Relaxed surfaces of TaCs3P8 (I4/mcm)

Miller indices refer to the conventional cell with roughly a = 11.8 Å, c = 10.7 Å. A slab's termination, or an adsorbate's site, needn't be the most stable one. Unless it was free, the lattice is the bulk crystal's, which may come from another functional.

A (112) slab (18 Cs, 48 P and 6 Ta atoms), relaxed in r2SCAN+rVV10 with the first 28 atoms held:
72
Lattice="10.0082 0 0 0 16.3883 0 0 0 30.4942" pbc="T T F"
Cs 7.338 4.097 12.376
Cs 1.594 4.097 12.895
Cs 1.594 12.291 12.895
P 9.697 0.943 13.436
P 9.697 7.251 13.436
Cs 5.859 12.291 13.414
P 8.646 10.42 14.173
P 8.646 14.162 14.173
P 0.436 9.137 14.502
P 0.436 15.445 14.502
Ta 8.248 0 15.247
Cs 3.244 0.904 15.247
P 9.394 2.226 15.239
P 9.394 5.968 15.239
Cs 3.244 7.291 15.247
Ta 8.248 8.194 15.247
P 7.102 2.226 15.255
P 7.102 5.968 15.255
P 6.052 9.137 15.992
P 6.052 15.445 15.992
P 7.85 10.42 16.322
P 7.85 14.162 16.322
P 6.799 0.943 17.058
P 6.799 7.251 17.058
Cs 0.629 12.291 17.081
Cs 4.894 4.097 17.599
Cs 4.894 12.291 17.599
Cs 9.158 4.097 18.118
Cs 5.271 12.291 7.736
P 6.565 8.982 8.762
P 6.565 15.601 8.762
Cs 2.617 4.097 8.869
P 5.353 2.274 9.511
P 5.353 5.92 9.511
P 7.162 1.071 9.92
P 7.162 7.123 9.92
P 3.893 10.416 10.35
P 3.893 14.167 10.35
Ta 4.962 0.03 10.5
Ta 4.962 8.164 10.5
P 6.164 10.337 10.518
P 6.164 14.245 10.518
Cs 9.682 9.251 10.733
Cs 9.682 15.332 10.733
P 2.683 0.882 11.078
P 2.683 7.312 11.078
P 4.408 2.209 11.584
P 4.408 5.985 11.584
P 3.371 9.196 12.144
P 3.371 15.387 12.144
P 3.117 9.196 18.35
P 3.117 15.387 18.35
P 2.08 2.209 18.91
P 2.08 5.985 18.91
P 3.805 0.882 19.416
P 3.805 7.312 19.416
Cs 6.814 9.251 19.762
Cs 6.814 15.332 19.762
Ta 1.526 0.03 19.995
Ta 1.526 8.164 19.995
P 0.324 10.337 19.976
P 0.324 14.245 19.976
P 2.595 10.416 20.145
P 2.595 14.167 20.145
P 9.334 1.071 20.574
P 9.334 7.123 20.574
P 1.135 2.274 20.983
P 1.135 5.92 20.983
Cs 3.871 4.097 21.625
P 9.931 8.982 21.732
P 9.931 15.601 21.732
Cs 1.217 12.291 22.759

A (112) slab (18 Cs, 48 P and 6 Ta atoms), relaxed in r2SCAN+rVV10 with the first 46 atoms held:
72
Lattice="10.0082 0 0 0 16.3883 0 0 0 34.1162" pbc="T T F"
Cs 9.158 4.097 12.872
P 2.988 9.137 12.895
P 2.988 15.445 12.895
P 1.937 2.226 13.631
P 1.937 5.968 13.631
P 3.735 0.943 13.961
P 3.735 7.251 13.961
Ta 1.539 0 14.706
Ta 1.539 8.194 14.706
Cs 6.543 9.098 14.706
P 0.393 10.42 14.714
P 2.685 10.42 14.697
P 0.393 14.162 14.714
P 2.685 14.162 14.697
Cs 6.543 15.485 14.706
P 9.351 0.943 15.451
P 9.351 7.251 15.451
P 1.141 2.226 15.78
P 1.141 5.968 15.78
Cs 3.929 4.097 16.539
P 0.091 9.137 16.517
P 0.091 15.445 16.517
Cs 8.193 4.097 17.058
Cs 8.193 12.291 17.058
P 6.287 0.943 17.599
P 6.287 7.251 17.599
Cs 2.449 12.291 17.577
P 5.237 10.42 18.336
P 5.237 14.162 18.336
P 7.035 9.137 18.665
P 7.035 15.445 18.665
Ta 4.838 0 19.41
Cs 9.842 0.904 19.41
P 3.693 2.226 19.419
P 5.984 2.226 19.402
P 3.693 5.968 19.419
P 5.984 5.968 19.402
Cs 9.842 7.291 19.41
Ta 4.838 8.194 19.41
P 2.642 9.137 20.155
P 2.642 15.445 20.155
P 4.44 10.42 20.485
P 4.44 14.162 20.485
P 3.39 0.943 21.221
P 3.39 7.251 21.221
Cs 7.228 12.291 21.244
P 9.614 0.724 8.194
P 8.212 14.189 9.231
P 0.174 15.263 9.373
P 9.547 2.206 9.898
Cs 2.817 0.891 9.952
P 7.303 2.49 10
Ta 8.189 0.137 10.156
P 5.93 15.941 10.993
P 7.541 14.431 11.384
Cs 4.56 12.587 11.708
Cs 0.462 12.694 11.72
P 6.895 1.373 11.919
Cs 4.5 4.071 11.939
Cs 1.878 12.317 22.177
P 9.491 15.015 22.197
Cs 5.916 3.695 22.396
Cs 1.817 3.801 22.408
P 8.845 1.957 22.732
P 0.448 0.447 23.123
Ta 8.196 16.252 23.961
P 9.083 13.898 24.116
P 6.839 14.182 24.218
Cs 3.561 15.498 24.164
P 6.204 1.125 24.743
P 8.174 2.199 24.885
P 6.771 15.664 25.922

A (112) slab (30 Cs, 80 P and 10 Ta atoms), relaxed in r2SCAN+rVV10 with the first 40 atoms held:
120
Lattice="10.0082 0 0 0 16.3883 0 0 0 39.9036" pbc="T T F"
P 6.052 9.137 15.992
P 6.052 15.445 15.992
P 7.85 10.42 16.322
P 7.85 14.162 16.322
P 6.799 0.943 17.058
P 6.799 7.251 17.058
Cs 0.629 12.291 17.081
Cs 4.894 4.097 17.599
Cs 4.894 12.291 17.599
Cs 9.158 4.097 18.118
P 2.988 9.137 18.141
P 2.988 15.445 18.141
P 1.937 2.226 18.877
P 1.937 5.968 18.877
P 3.735 0.943 19.207
P 3.735 7.251 19.207
P 2.685 10.42 19.943
P 2.685 14.162 19.943
Ta 1.539 0 19.952
Ta 1.539 8.194 19.952
Cs 6.543 9.098 19.952
P 0.393 10.42 19.96
P 0.393 14.162 19.96
Cs 6.543 15.485 19.952
P 9.351 0.943 20.697
P 9.351 7.251 20.697
P 1.141 2.226 21.026
P 1.141 5.968 21.026
Cs 3.929 4.097 21.785
P 0.091 9.137 21.763
P 0.091 15.445 21.763
Cs 8.193 4.097 22.304
Cs 8.193 12.291 22.304
P 6.287 0.943 22.846
P 6.287 7.251 22.846
Cs 2.449 12.291 22.823
P 5.237 10.42 23.582
P 5.237 14.162 23.582
P 7.035 9.137 23.912
P 7.035 15.445 23.912
Cs 5.281 12.291 7.605
Cs 2.47 4.097 8.724
P 6.515 8.94 8.669
P 6.515 15.643 8.669
P 5.224 2.283 9.384
P 5.224 5.911 9.384
P 7.05 1.12 9.843
P 7.05 7.075 9.843
P 3.825 10.422 10.167
P 3.825 14.161 10.167
Ta 4.851 0.037 10.364
Ta 4.851 8.158 10.364
P 6.085 10.314 10.405
P 6.085 14.268 10.405
Cs 9.499 9.231 10.815
Cs 9.499 15.351 10.815
P 2.541 0.845 10.859
P 2.541 7.349 10.859
P 4.217 2.207 11.428
P 4.217 5.987 11.428
P 3.22 9.221 11.949
P 3.22 15.362 11.949
Cs 7.118 4.097 12.197
Cs 1.403 4.097 12.801
Cs 1.582 12.291 12.816
Cs 5.864 12.291 13.265
P 9.784 0.939 13.523
P 9.784 7.255 13.523
P 8.677 10.425 14.212
P 8.677 14.157 14.212
P 0.454 9.154 14.591
P 0.454 15.429 14.591
Cs 3.355 0.865 15.015
Cs 3.355 7.329 15.015
P 7.133 2.217 15.26
P 9.41 2.204 15.302
P 7.133 5.978 15.26
P 9.41 5.991 15.302
Ta 8.262 8.201 15.273
Ta 8.262 16.382 15.273
P 3.677 2.204 24.602
P 5.953 2.217 24.644
P 3.677 5.991 24.602
P 5.953 5.978 24.644
Ta 4.824 8.201 24.631
Ta 4.824 16.382 24.631
Cs 9.732 0.865 24.889
Cs 9.732 7.329 24.889
P 2.624 9.154 25.313
P 2.624 15.429 25.313
P 4.409 10.425 25.692
P 4.409 14.157 25.692
P 3.302 0.939 26.38
P 3.302 7.255 26.38
Cs 7.222 12.291 26.638
Cs 1.675 4.097 27.102
Cs 1.496 12.291 27.088
Cs 5.969 4.097 27.707
P 9.866 9.221 27.955
P 9.866 15.362 27.955
P 8.87 2.207 28.475
P 8.87 5.987 28.475
P 0.537 0.845 29.044
P 0.537 7.349 29.044
Cs 3.587 9.231 29.088
Cs 3.587 15.351 29.088
Ta 8.235 0.037 29.539
Ta 8.235 8.158 29.539
P 7.002 10.314 29.499
P 7.002 14.268 29.499
P 9.261 10.422 29.736
P 9.261 14.161 29.736
P 6.037 1.12 30.061
P 6.037 7.075 30.061
P 7.862 2.283 30.519
P 7.862 5.911 30.519
Cs 0.608 4.097 31.18
P 6.572 8.94 31.234
P 6.572 15.643 31.234
Cs 7.805 12.291 32.299
